Relaxed structures: YOI on ZrNCl

In the stack, the two sheets are strained by up to about 3% to share a cell.

The stack (Cl32I22N32O22Y22Zr32), relaxed in r2SCAN+rVV10:
162
Lattice="12.701 0 0 3.8615 13.7458 0 0 0 29.8023" pbc="T T F"
Cl 5.37 0.292 6.957
Cl 8.787 1.15 6.957
Cl 12.203 2.009 6.957
Cl 2.919 2.868 6.957
Cl 6.335 3.727 6.957
Cl 9.752 4.585 6.957
Cl 13.168 5.445 6.956
Cl 3.885 6.304 6.956
Cl 7.3 7.164 6.956
Cl 10.718 8.023 6.956
Cl 14.133 8.882 6.956
Cl 4.85 9.742 6.956
Cl 8.266 10.601 6.956
Cl 11.683 11.46 6.957
Cl 15.099 12.319 6.956
Cl 5.816 13.178 6.957
Zr 0 0.001 8.779
Zr 3.417 0.859 8.78
Zr 6.834 1.719 8.78
Zr 10.25 2.577 8.78
Zr 0.966 3.436 8.78
Zr 4.383 4.295 8.779
Zr 7.799 5.154 8.779
Zr 11.216 6.013 8.778
Zr 1.931 6.873 8.778
Zr 5.348 7.732 8.778
Zr 8.764 8.591 8.778
Zr 12.181 9.45 8.778
Zr 2.897 10.309 8.778
Zr 6.314 11.169 8.778
Zr 9.73 12.029 8.778
Zr 13.147 12.888 8.779
N 10.741 0.582 9.255
N 1.457 1.44 9.255
N 4.873 2.299 9.256
N 8.289 3.158 9.255
N 11.706 4.017 9.255
N 2.421 4.876 9.254
N 5.838 5.735 9.253
N 9.254 6.594 9.252
N 12.671 7.454 9.252
N 3.386 8.313 9.252
N 6.803 9.173 9.252
N 10.22 10.032 9.252
N 13.637 10.892 9.253
N 4.352 11.751 9.253
N 7.769 12.61 9.254
N 11.185 13.469 9.254
N 3.421 0.852 10.983
N 6.837 1.709 10.984
N 10.254 2.568 10.983
N 0.969 3.426 10.983
N 4.386 4.286 10.981
N 7.802 5.145 10.979
N 11.219 6.006 10.977
N 1.934 6.864 10.976
N 5.352 7.724 10.976
N 8.769 8.581 10.977
N 12.186 9.44 10.977
N 2.902 10.299 10.977
N 6.319 11.16 10.977
N 9.735 12.02 10.978
N 13.151 12.88 10.979
N 3.866 13.739 10.981
Zr 10.224 10.022 11.45
Zr 10.745 0.573 11.457
Zr 1.46 1.431 11.459
Zr 4.877 2.291 11.458
Zr 8.293 3.15 11.457
Zr 11.71 4.011 11.455
Zr 2.424 4.869 11.453
Zr 5.842 5.729 11.453
Zr 9.258 6.586 11.453
Zr 12.675 7.446 11.453
Zr 3.39 8.304 11.452
Zr 6.808 9.164 11.451
Zr 13.642 10.882 11.451
Zr 4.357 11.74 11.451
Zr 7.773 12.6 11.453
Zr 11.189 13.459 11.455
Cl 5.371 0.275 13.284
Cl 8.791 1.139 13.289
Cl 12.208 2 13.291
Cl 2.925 2.864 13.287
Cl 6.34 3.725 13.282
Cl 9.756 4.589 13.272
Cl 13.167 5.446 13.267
Cl 3.88 6.303 13.267
Cl 7.295 7.156 13.272
Cl 10.718 8.015 13.277
Cl 14.14 8.874 13.279
Cl 4.864 9.734 13.272
Cl 8.279 10.589 13.265
Cl 11.695 11.445 13.261
Cl 15.103 12.299 13.266
Cl 5.819 13.16 13.275
I 2.22 0.801 16.847
I 6.033 2.043 16.844
I 9.848 3.286 16.848
I 8.604 7.042 16.847
I 12.408 8.292 16.842
I 3.51 9.541 16.846
I 13.669 4.535 16.855
I 4.79 5.789 16.854
I 7.32 10.794 16.855
I 11.14 12.048 16.86
I 14.964 13.301 16.856
Y 8.568 0.796 18.745
Y 12.383 2.044 18.745
Y 3.497 3.293 18.744
Y 7.311 4.543 18.744
Y 11.126 5.793 18.744
Y 2.24 7.043 18.744
Y 6.056 8.292 18.745
Y 9.871 9.541 18.745
Y 13.686 10.791 18.745
Y 4.8 12.042 18.745
Y 8.615 13.292 18.745
O 0.312 0.17 19.814
O 6.661 0.171 19.803
O 4.125 1.42 19.814
O 10.475 1.42 19.802
O 1.589 2.669 19.801
O 7.94 2.67 19.813
O 5.404 3.918 19.801
O 11.754 3.919 19.813
O 2.87 5.17 19.813
O 9.219 5.169 19.799
O 6.685 6.418 19.815
O 13.034 6.418 19.799
O 4.148 7.668 19.8
O 10.5 7.667 19.814
O 7.963 8.916 19.799
O 14.313 8.917 19.814
O 5.427 10.167 19.814
O 11.778 10.166 19.8
O 9.242 11.416 19.813
O 15.593 11.416 19.8
O 6.707 12.667 19.801
O 13.058 12.666 19.814
Y 2.218 0.795 20.87
Y 6.032 2.045 20.87
Y 9.847 3.294 20.87
Y 13.663 4.543 20.869
Y 4.776 5.793 20.869
Y 8.592 7.042 20.87
Y 12.406 8.292 20.87
Y 3.52 9.542 20.87
Y 7.335 10.792 20.869
Y 11.15 12.042 20.869
Y 14.965 13.291 20.87
I 8.568 0.794 22.768
I 12.383 2.045 22.768
I 3.497 3.294 22.768
I 7.312 4.544 22.768
I 11.127 5.794 22.768
I 2.241 7.043 22.768
I 6.056 8.293 22.768
I 9.871 9.542 22.767
I 13.686 10.792 22.768
I 4.8 12.041 22.768
I 8.615 13.291 22.768
